Relaxed surfaces of Pt3SnBi5 (P31m)

Miller indices refer to the conventional cell with roughly a = 6.6 Å, c = 6.2 Å. A slab's termination, or an adsorbate's site, needn't be the most stable one. Unless it was free, the lattice is the bulk crystal's, which may come from another functional.

A (0001) slab (15 Bi, 9 Pt and 3 Sn atoms), relaxed in r2SCAN with the first 9 atoms held:
27
Lattice="6.6409 0 0 -3.3204 5.7512 0 0 0 30.501" pbc="T T F"
Sn 0 0 13.384
Bi 3.32 1.917 14.136
Bi 0 3.834 14.136
Pt 1.752 0 15.423
Pt -0.876 1.517 15.423
Pt 2.445 4.234 15.423
Bi 4.132 0 17.117
Bi 1.254 2.173 17.117
Bi -2.066 3.578 17.117
Sn 0 0 7.211
Bi 3.32 1.917 7.999
Bi 0 3.834 7.999
Pt 1.74 0 9.279
Pt -0.87 1.507 9.279
Pt 2.451 4.245 9.279
Bi 4.121 0 10.958
Bi 1.26 2.183 10.958
Bi -2.06 3.569 10.958
Sn 0 0 19.535
Bi 3.32 1.917 20.348
Bi 0 3.834 20.348
Pt 1.727 0 21.617
Pt -0.864 1.496 21.617
Pt 2.457 4.255 21.617
Bi 4.058 0 23.268
Bi 1.291 2.236 23.268
Bi -2.029 3.515 23.268
